Relaxed structures from a DFT study of Ru(CO)4 adsorbed on Ru(0001) precovered with 7.9 O per nm²

They can include metastable forms and reference structures, such as a clean host or a free molecule. Learned potentials proposed many of the starting structures, and made any amorphous part.

A slab (C4O12Ru65), relaxed in rev-vdW-DF2 with the first 32 atoms held:
81
Lattice="10.8425 0 0 -5.4212 9.3898 0 0 0 25" pbc="T T F"
Ru 0 1.565 6
Ru 2.711 1.565 6
Ru 5.421 1.565 6
Ru 8.132 1.565 6
Ru -1.355 3.912 6
Ru 1.355 3.912 6
Ru 4.066 3.912 6
Ru 6.777 3.912 6
Ru -2.711 6.26 6
Ru 0 6.26 6
Ru 2.711 6.26 6
Ru 5.421 6.26 6
Ru -4.066 8.607 6
Ru -1.355 8.607 6
Ru 1.355 8.607 6
Ru 4.066 8.607 6
Ru 1.355 0.783 8.138
Ru 4.066 0.783 8.138
Ru 6.777 0.783 8.138
Ru 9.487 0.783 8.138
Ru 0 3.13 8.138
Ru 2.711 3.13 8.138
Ru 5.421 3.13 8.138
Ru 8.132 3.13 8.138
Ru -1.355 5.477 8.138
Ru 1.355 5.477 8.138
Ru 4.066 5.477 8.138
Ru 6.777 5.477 8.138
Ru -2.711 7.825 8.138
Ru 0 7.825 8.138
Ru 2.711 7.825 8.138
Ru 5.421 7.825 8.138
Ru -1.361 3.925 10.228
Ru 2.723 6.248 10.244
Ru -4.063 8.598 10.229
Ru 0.022 1.57 10.294
Ru 2.697 1.551 10.273
Ru 5.426 1.564 10.258
Ru 8.121 1.567 10.263
Ru 1.342 3.907 10.259
Ru 4.074 3.928 10.278
Ru 6.783 3.91 10.31
Ru -0.011 6.247 10.291
Ru -2.694 6.264 10.261
Ru 5.41 6.256 10.252
Ru -1.375 8.615 10.293
Ru 1.357 8.627 10.261
Ru 4.069 8.595 10.313
Ru 1.35 5.456 12.345
Ru 1.353 0.825 12.412
Ru 4.045 0.794 12.361
Ru 9.516 0.755 12.376
Ru 0.071 3.128 12.417
Ru 8.146 3.132 12.413
Ru 5.419 3.162 12.364
Ru 6.752 5.437 12.443
Ru -1.309 5.516 12.423
Ru 4.101 5.471 12.4
Ru -0.049 7.799 12.363
Ru 2.703 7.817 12.405
Ru -2.651 7.853 12.441
Ru 5.395 7.858 12.447
Ru 6.777 0.792 12.469
Ru 2.692 3.119 12.513
O 8.231 1.538 13.645
O 5.333 1.628 13.626
O -1.303 3.932 13.627
O 2.661 6.208 13.615
O 1.272 8.533 13.621
O -4.04 8.66 13.646
O 5.413 6.248 13.681
O -2.682 6.253 13.652
C 3.258 3.475 14.328
Ru 1.204 2.225 14.68
O 3.872 3.843 15.25
C -0.224 1.226 15.424
C 2.384 1.265 15.846
C 0.788 3.724 15.803
O 9.822 0.602 15.97
O 3.083 0.669 16.534
O 0.502 4.626 16.453

A slab (C4O12Ru65), relaxed in rev-vdW-DF2 with the first 32 atoms held:
81
Lattice="10.8425 0 0 -5.4212 9.3898 0 0 0 25" pbc="T T F"
Ru 0 1.565 6
Ru 2.711 1.565 6
Ru 5.421 1.565 6
Ru 8.132 1.565 6
Ru -1.355 3.912 6
Ru 1.355 3.912 6
Ru 4.066 3.912 6
Ru 6.777 3.912 6
Ru -2.711 6.26 6
Ru 0 6.26 6
Ru 2.711 6.26 6
Ru 5.421 6.26 6
Ru -4.066 8.607 6
Ru -1.355 8.607 6
Ru 1.355 8.607 6
Ru 4.066 8.607 6
Ru 1.355 0.783 8.138
Ru 4.066 0.783 8.138
Ru 6.777 0.783 8.138
Ru 9.487 0.783 8.138
Ru 0 3.13 8.138
Ru 2.711 3.13 8.138
Ru 5.421 3.13 8.138
Ru 8.132 3.13 8.138
Ru -1.355 5.477 8.138
Ru 1.355 5.477 8.138
Ru 4.066 5.477 8.138
Ru 6.777 5.477 8.138
Ru -2.711 7.825 8.138
Ru 0 7.825 8.138
Ru 2.711 7.825 8.138
Ru 5.421 7.825 8.138
Ru -0.014 1.566 10.245
Ru 4.072 3.898 10.25
Ru 6.765 3.903 10.241
Ru 2.696 1.569 10.313
Ru 5.392 1.581 10.252
Ru 8.145 1.56 10.262
Ru -1.345 3.911 10.319
Ru 1.352 3.912 10.254
Ru 5.43 6.247 10.271
Ru -2.707 6.275 10.262
Ru 0.004 6.289 10.253
Ru 2.7 6.254 10.278
Ru -4.061 8.602 10.27
Ru -1.356 8.593 10.276
Ru 1.344 8.596 10.257
Ru 4.065 8.616 10.284
Ru 6.779 0.786 12.277
Ru 1.322 0.779 12.428
Ru 4.07 0.814 12.366
Ru 9.363 0.789 12.448
Ru -0.046 3.118 12.408
Ru 2.741 3.101 12.42
Ru 5.397 3.066 12.406
Ru 8.16 3.105 12.356
Ru -1.327 5.477 12.438
Ru 1.326 5.508 12.402
Ru 4.098 5.505 12.351
Ru 6.806 5.485 12.392
Ru 2.801 7.766 12.436
Ru 5.397 7.765 12.357
Ru -2.728 7.839 12.502
Ru 0.072 7.859 12.533
O -0.094 1.549 13.647
O 6.83 3.834 13.585
O 1.365 3.892 13.613
O 4.091 3.983 13.623
O -2.717 6.207 13.676
O 0.032 6.244 13.725
O -4.2 8.581 13.659
O -1.338 8.764 13.684
C 3.199 7.35 14.375
Ru 1.99 9.119 14.614
C 6.267 1.239 15.028
O 3.738 6.622 15.129
O 5.629 2.024 15.576
C 8.777 0.329 15.799
C 1.043 8.072 15.912
O 9.597 0.691 16.514
O 0.46 7.46 16.685

A slab (C4O12Ru65), relaxed in rev-vdW-DF2 with the first 32 atoms held:
81
Lattice="10.8425 0 0 -5.4212 9.3898 0 0 0 25" pbc="T T F"
Ru 0 1.565 6
Ru 2.711 1.565 6
Ru 5.421 1.565 6
Ru 8.132 1.565 6
Ru -1.355 3.912 6
Ru 1.355 3.912 6
Ru 4.066 3.912 6
Ru 6.777 3.912 6
Ru -2.711 6.26 6
Ru 0 6.26 6
Ru 2.711 6.26 6
Ru 5.421 6.26 6
Ru -4.066 8.607 6
Ru -1.355 8.607 6
Ru 1.355 8.607 6
Ru 4.066 8.607 6
Ru 1.355 0.783 8.138
Ru 4.066 0.783 8.138
Ru 6.777 0.783 8.138
Ru 9.487 0.783 8.138
Ru 0 3.13 8.138
Ru 2.711 3.13 8.138
Ru 5.421 3.13 8.138
Ru 8.132 3.13 8.138
Ru -1.355 5.477 8.138
Ru 1.355 5.477 8.138
Ru 4.066 5.477 8.138
Ru 6.777 5.477 8.138
Ru -2.711 7.825 8.138
Ru 0 7.825 8.138
Ru 2.711 7.825 8.138
Ru 5.421 7.825 8.138
Ru 6.771 3.9 10.237
Ru -0.002 6.284 10.249
Ru -4.065 8.595 10.25
Ru -0.018 1.565 10.255
Ru 2.694 1.566 10.311
Ru 5.401 1.579 10.266
Ru 8.138 1.571 10.296
Ru -1.347 3.898 10.274
Ru 1.346 3.903 10.275
Ru 4.069 3.898 10.252
Ru 2.695 6.244 10.265
Ru -2.692 6.274 10.31
Ru 5.416 6.26 10.256
Ru -1.339 8.597 10.258
Ru 1.343 8.599 10.28
Ru 4.074 8.613 10.278
Ru 4.064 5.524 12.349
Ru 6.791 5.521 12.347
Ru 1.316 0.775 12.422
Ru 4.054 0.81 12.362
Ru 6.759 0.829 12.368
Ru 2.72 3.095 12.418
Ru 5.407 3.1 12.39
Ru 8.11 3.136 12.397
Ru -1.359 5.509 12.438
Ru 1.343 5.508 12.419
Ru 5.402 7.744 12.35
Ru -2.717 7.794 12.426
Ru 2.801 7.767 12.382
Ru 9.366 0.733 12.465
Ru -0.012 3.092 12.477
Ru 0.036 7.836 12.49
O 1.414 3.904 13.647
O 4.078 3.964 13.589
O 6.756 3.988 13.595
O -4.141 8.513 13.625
O -1.38 8.709 13.649
O -0.09 1.462 13.659
O -1.417 3.913 13.651
O 0.007 6.273 13.713
C 3.201 7.308 14.485
C 6.292 1.194 14.594
Ru 2.121 9.023 14.595
O 3.75 6.492 15.127
O 5.631 1.911 15.233
C 8.739 0.43 15.84
C 1.041 8.209 15.947
O 9.47 0.918 16.579
O 0.38 7.719 16.744

A slab (C4O12Ru65), relaxed in rev-vdW-DF2 with the first 32 atoms held:
81
Lattice="10.8425 0 0 -5.4212 9.3898 0 0 0 25" pbc="T T F"
Ru 0 1.565 6
Ru 2.711 1.565 6
Ru 5.421 1.565 6
Ru 8.132 1.565 6
Ru -1.355 3.912 6
Ru 1.355 3.912 6
Ru 4.066 3.912 6
Ru 6.777 3.912 6
Ru -2.711 6.26 6
Ru 0 6.26 6
Ru 2.711 6.26 6
Ru 5.421 6.26 6
Ru -4.066 8.607 6
Ru -1.355 8.607 6
Ru 1.355 8.607 6
Ru 4.066 8.607 6
Ru 1.355 0.783 8.138
Ru 4.066 0.783 8.138
Ru 6.777 0.783 8.138
Ru 9.487 0.783 8.138
Ru 0 3.13 8.138
Ru 2.711 3.13 8.138
Ru 5.421 3.13 8.138
Ru 8.132 3.13 8.138
Ru -1.355 5.477 8.138
Ru 1.355 5.477 8.138
Ru 4.066 5.477 8.138
Ru 6.777 5.477 8.138
Ru -2.711 7.825 8.138
Ru 0 7.825 8.138
Ru 2.711 7.825 8.138
Ru 5.421 7.825 8.138
Ru -0.008 1.576 10.245
Ru 6.779 3.928 10.241
Ru 5.437 6.262 10.25
Ru 2.717 1.563 10.27
Ru 5.41 1.554 10.262
Ru 8.138 1.557 10.319
Ru -1.344 3.903 10.262
Ru 1.347 3.909 10.284
Ru 4.082 3.912 10.271
Ru -2.739 6.278 10.252
Ru 0.004 6.275 10.256
Ru 2.71 6.271 10.278
Ru -4.077 8.618 10.313
Ru -1.344 8.615 10.276
Ru 1.332 8.589 10.254
Ru 4.065 8.611 10.254
Ru -1.356 5.474 12.276
Ru 1.342 0.813 12.428
Ru 6.791 0.758 12.438
Ru 9.475 0.828 12.408
Ru 5.43 3.101 12.392
Ru 8.168 3.118 12.356
Ru -0.069 3.234 12.449
Ru 2.751 3.18 12.357
Ru 1.453 5.428 12.437
Ru 4.059 5.437 12.351
Ru 6.82 5.531 12.407
Ru -2.736 7.805 12.366
Ru 2.67 7.835 12.402
Ru 5.462 7.813 12.42
Ru 4.045 0.791 12.501
Ru 0.006 7.746 12.532
O -0.033 1.654 13.647
O 6.872 3.906 13.586
O 5.373 6.204 13.624
O 4.088 8.61 13.613
O 5.464 1.597 13.676
O 2.667 1.694 13.659
O -1.482 8.515 13.683
O 1.385 8.588 13.725
C 2.011 5.277 14.373
Ru -0.129 5.452 14.613
C -2.003 5.703 15.035
O 2.907 5.168 15.131
O -3.001 5.873 15.583
C 0.025 3.964 15.793
C 0.323 6.794 15.906
O 0.111 3.067 16.502
O 0.578 7.605 16.674

A slab (C4O12Ru65), relaxed in rev-vdW-DF2 with the first 32 atoms held:
81
Lattice="10.8425 0 0 -5.4212 9.3898 0 0 0 25" pbc="T T F"
Ru 0 1.565 6
Ru 2.711 1.565 6
Ru 5.421 1.565 6
Ru 8.132 1.565 6
Ru -1.355 3.912 6
Ru 1.355 3.912 6
Ru 4.066 3.912 6
Ru 6.777 3.912 6
Ru -2.711 6.26 6
Ru 0 6.26 6
Ru 2.711 6.26 6
Ru 5.421 6.26 6
Ru -4.066 8.607 6
Ru -1.355 8.607 6
Ru 1.355 8.607 6
Ru 4.066 8.607 6
Ru 1.355 0.783 8.138
Ru 4.066 0.783 8.138
Ru 6.777 0.783 8.138
Ru 9.487 0.783 8.138
Ru 0 3.13 8.138
Ru 2.711 3.13 8.138
Ru 5.421 3.13 8.138
Ru 8.132 3.13 8.138
Ru -1.355 5.477 8.138
Ru 1.355 5.477 8.138
Ru 4.066 5.477 8.138
Ru 6.777 5.477 8.138
Ru -2.711 7.825 8.138
Ru 0 7.825 8.138
Ru 2.711 7.825 8.138
Ru 5.421 7.825 8.138
Ru 5.423 1.554 10.248
Ru 0.016 6.238 10.248
Ru 0.005 1.562 10.262
Ru 2.709 1.558 10.257
Ru 8.133 1.557 10.251
Ru -1.334 3.918 10.321
Ru 1.354 3.923 10.322
Ru 4.047 3.931 10.303
Ru 6.773 3.939 10.293
Ru -2.712 6.241 10.254
Ru 2.706 6.248 10.252
Ru 5.433 6.243 10.254
Ru -4.067 8.619 10.275
Ru -1.36 8.627 10.27
Ru 1.352 8.64 10.264
Ru 4.057 8.625 10.274
Ru 0.001 7.89 12.333
Ru 2.704 7.896 12.34
Ru 5.42 7.866 12.345
Ru 1.353 0.709 12.413
Ru 4.083 0.728 12.406
Ru 6.769 0.746 12.418
Ru 9.482 0.721 12.409
Ru 5.41 3.183 12.361
Ru 8.118 3.175 12.368
Ru 6.785 5.425 12.441
Ru -1.356 5.481 12.413
Ru 4.078 5.459 12.423
Ru -2.712 7.872 12.351
Ru 2.711 3.17 12.461
Ru 1.368 5.475 12.495
Ru -0.025 3.174 12.647
O 2.732 1.499 13.613
O 5.419 1.636 13.611
O 8.122 1.606 13.598
O -2.715 6.333 13.613
O 5.436 6.327 13.61
O -0.025 6.416 13.622
O 2.755 6.425 13.621
O -0.005 1.383 13.67
C -0.612 3.787 14.523
Ru 1.512 3.969 14.771
O -1.554 3.795 15.225
C 3.415 4.06 15.165
O 4.46 4.075 15.645
C 1.364 2.517 15.998
C 1.079 5.329 16.051
O 1.261 1.629 16.717
O 0.843 6.175 16.787

A slab (C4O12Ru65), relaxed in rev-vdW-DF2 with the first 32 atoms held:
81
Lattice="10.8425 0 0 -5.4212 9.3898 0 0 0 25" pbc="T T F"
Ru 0 1.565 6
Ru 2.711 1.565 6
Ru 5.421 1.565 6
Ru 8.132 1.565 6
Ru -1.355 3.912 6
Ru 1.355 3.912 6
Ru 4.066 3.912 6
Ru 6.777 3.912 6
Ru -2.711 6.26 6
Ru 0 6.26 6
Ru 2.711 6.26 6
Ru 5.421 6.26 6
Ru -4.066 8.607 6
Ru -1.355 8.607 6
Ru 1.355 8.607 6
Ru 4.066 8.607 6
Ru 1.355 0.783 8.138
Ru 4.066 0.783 8.138
Ru 6.777 0.783 8.138
Ru 9.487 0.783 8.138
Ru 0 3.13 8.138
Ru 2.711 3.13 8.138
Ru 5.421 3.13 8.138
Ru 8.132 3.13 8.138
Ru -1.355 5.477 8.138
Ru 1.355 5.477 8.138
Ru 4.066 5.477 8.138
Ru 6.777 5.477 8.138
Ru -2.711 7.825 8.138
Ru 0 7.825 8.138
Ru 2.711 7.825 8.138
Ru 5.421 7.825 8.138
Ru -0.008 1.572 10.246
Ru 4.069 3.888 10.219
Ru 6.764 3.902 10.245
Ru -0.004 6.281 10.245
Ru -4.057 8.61 10.227
Ru 1.331 8.609 10.246
Ru 2.696 1.571 10.319
Ru 5.418 1.577 10.286
Ru 8.132 1.573 10.288
Ru -1.348 3.9 10.271
Ru 1.353 3.904 10.276
Ru 2.704 6.228 10.266
Ru -2.703 6.28 10.307
Ru 5.403 6.253 10.284
Ru -1.34 8.599 10.261
Ru 4.086 8.623 10.258
Ru 2.74 7.838 12.304
Ru 1.319 0.778 12.433
Ru 4.064 0.828 12.369
Ru 6.803 0.774 12.406
Ru 2.732 3.113 12.432
Ru 5.386 3.123 12.408
Ru 8.103 3.129 12.402
Ru -1.372 5.511 12.433
Ru 1.33 5.508 12.421
Ru 6.799 5.514 12.362
Ru -2.76 7.799 12.422
Ru 0.037 7.816 12.443
Ru 5.394 7.774 12.399
Ru 9.391 0.755 12.464
Ru -0.013 3.099 12.481
Ru 4.039 5.546 12.468
O 6.757 3.976 13.605
O -1.36 8.699 13.603
O -0.075 1.486 13.674
O -1.426 3.918 13.651
O 1.404 3.914 13.652
O 4.069 3.916 13.664
O -0.007 6.281 13.702
O -4.11 8.558 13.666
C 4.002 7.042 13.835
C 6.488 1.014 14.536
Ru 2.455 9.009 14.657
O 3.891 7.31 15.03
O 5.766 1.678 15.181
C 8.812 0.716 15.92
C 1.318 8.149 15.935
O 9.376 1.41 16.636
O 0.598 7.668 16.686
